Relaxed structures: P-62m Yb3Si5(10-10) on P63mc CdS(10-10)

1 cell of Yb3Si5(10-10) on 1 of CdS(10-10), with [0001] along [1-210]; the film is strained by −1.1% and −1.3% in the plane and +0.6% along its normal. The learned potential PET-MAD placed the film on the substrate, for up to three pairs of terminations. DFT then relaxed up to 6 Å on each side of the interface, with the rest of the substrate held and the rest of the film rigid, and the same atoms of each slab alone.

The interface (12 Cd, 12 S, 10 Si and 6 Yb atoms), relaxed in r2SCAN+rVV10:
40
Lattice="4.1492 0 0 0 6.7608 0 0 0 44.8" pbc="T T F"
S 2.075 4.019 6.58
Cd 2.078 6.305 7.332
Cd 0 3.365 7.82
S 0.002 0.775 7.969
S 0 4.176 10.286
Cd 0 6.713 10.388
S 2.075 0.842 11.512
Cd 2.075 3.383 11.512
Cd 2.075 0.003 13.908
S 2.075 4.223 13.908
S 0 0.842 15.106
Cd 0 3.383 15.106
Cd 0 0.003 17.501
S 0 4.223 17.501
S 2.075 0.842 18.699
Cd 2.075 3.383 18.699
Cd 2.075 0.003 21.095
S 2.075 4.223 21.095
S 0.001 0.83 22.293
Cd 4.149 3.383 22.302
S 0.019 4.156 24.71
Cd 0.019 6.712 24.663
S 2.094 0.821 25.89
Cd 2.103 3.386 26.162
Si 0.057 3.951 28.06
Yb 2.138 6.136 28.105
Si 0.066 0.639 29.843
Yb 2.14 2.839 29.971
Si 0.068 5.04 30.068
Yb 2.142 6.26 31.843
Si 0.067 1.744 31.941
Si 0.067 4.104 32.254
Si 0.067 0.322 33.849
Yb 2.142 2.744 33.853
Si 0.065 3.869 35.847
Si 0.069 1.543 35.867
Yb 2.14 6.035 35.863
Si 0.061 0.417 37.918
Yb 2.141 2.658 37.992
Si 0.066 4.867 37.958

The slab of P63mc CdS(10-10) alone (12 Cd and 12 S atoms), relaxed in r2SCAN+rVV10:
24
Lattice="4.1492 0 0 0 6.7608 0 0 0 33.6" pbc="T T F"
S 2.075 4.019 7.076
Cd 2.078 6.305 7.828
Cd 0 3.365 8.316
S 0.002 0.775 8.465
S 0 4.176 10.782
Cd 0 6.713 10.884
S 2.075 0.842 12.008
Cd 2.075 3.383 12.008
Cd 2.075 0.003 14.404
S 2.075 4.223 14.404
S 0 0.842 15.602
Cd 0 3.383 15.602
Cd 0 0.003 17.997
S 0 4.223 17.997
S 2.075 0.842 19.195
Cd 2.075 3.383 19.195
Cd 2.075 0.003 21.591
S 2.075 4.223 21.591
Cd 4.148 3.326 22.711
S 4.149 0.794 22.815
S 0.002 4.153 25.132
Cd 0.004 6.742 25.288
Cd 2.077 2.931 25.771
S 2.077 0.645 26.524

The strained slab of P-62m Yb3Si5(10-10) alone (10 Si and 6 Yb atoms), relaxed in r2SCAN+rVV10:
16
Lattice="4.1492 0 0 0 6.7608 0 0 0 24" pbc="T T F"
Si 0.073 3.963 7.164
Yb 2.147 6.031 7.304
Si 0.072 0.64 8.956
Yb 2.147 2.864 9.12
Si 0.073 5.043 9.194
Yb 2.147 6.285 10.995
Si 0.073 1.77 11.062
Si 0.073 4.119 11.367
Si 0.072 0.371 12.991
Yb 2.147 2.794 12.995
Si 0.074 1.592 15.009
Si 0.07 3.918 14.99
Yb 2.146 6.084 15.006
Si 0.066 0.467 17.06
Yb 2.147 2.707 17.134
Si 0.071 4.917 17.1

The interface (12 Cd, 12 S, 10 Si and 6 Yb atoms), relaxed in r2SCAN+rVV10:
40
Lattice="4.1492 0 0 0 6.7608 0 0 0 46.08" pbc="T T F"
S 2.075 4.019 6.981
Cd 2.078 6.305 7.733
Cd 0 3.365 8.222
S 0.002 0.775 8.37
S 0 4.176 10.687
Cd 0 6.713 10.789
S 2.075 0.842 11.914
Cd 2.075 3.383 11.914
Cd 2.075 0.003 14.309
S 2.075 4.223 14.309
S 0 0.842 15.507
Cd 0 3.383 15.507
Cd 0 0.003 17.902
S 0 4.223 17.902
S 2.075 0.842 19.1
Cd 2.075 3.383 19.1
Cd 2.075 0.003 21.496
S 2.075 4.223 21.496
S 4.133 0.877 22.65
Cd 0.002 3.421 22.735
Cd 3.9 0.051 25.029
S 0.011 4.287 25.145
S 1.821 0.912 26.162
Cd 2.089 3.452 26.402
Yb 1.425 1.016 28.785
Si 3.51 3.267 28.802
Si 3.51 5.602 28.786
Yb 1.379 4.461 30.723
Si 3.452 6.693 30.84
Si 3.423 2.294 30.965
Yb 1.355 0.998 32.791
Si 3.432 5.346 32.766
Si 3.429 2.21 34.648
Yb 1.353 4.396 34.706
Si 3.428 6.663 34.719
Yb 1.355 0.996 36.846
Si 3.429 3.198 36.773
Si 3.426 5.526 36.774
Yb 1.356 4.395 38.708
Si 3.426 2.246 38.852

The strained slab of P-62m Yb3Si5(10-10) alone (10 Si and 6 Yb atoms), relaxed in r2SCAN+rVV10:
16
Lattice="4.1492 0 0 0 6.7608 0 0 0 24" pbc="T T F"
Si 3.302 5.679 7.025
Si 3.303 3.322 7.085
Yb 1.228 1.148 7.185
Yb 1.228 4.543 9.005
Si 3.302 0.011 9.107
Si 3.302 2.382 9.278
Si 3.302 5.419 11.037
Yb 1.227 1.067 11.088
Si 3.302 2.288 12.933
Yb 1.226 4.473 12.992
Si 3.301 6.74 13.005
Yb 1.228 1.073 15.132
Si 3.302 3.275 15.059
Si 3.299 5.603 15.06
Yb 1.229 4.472 16.993
Si 3.299 2.323 17.137
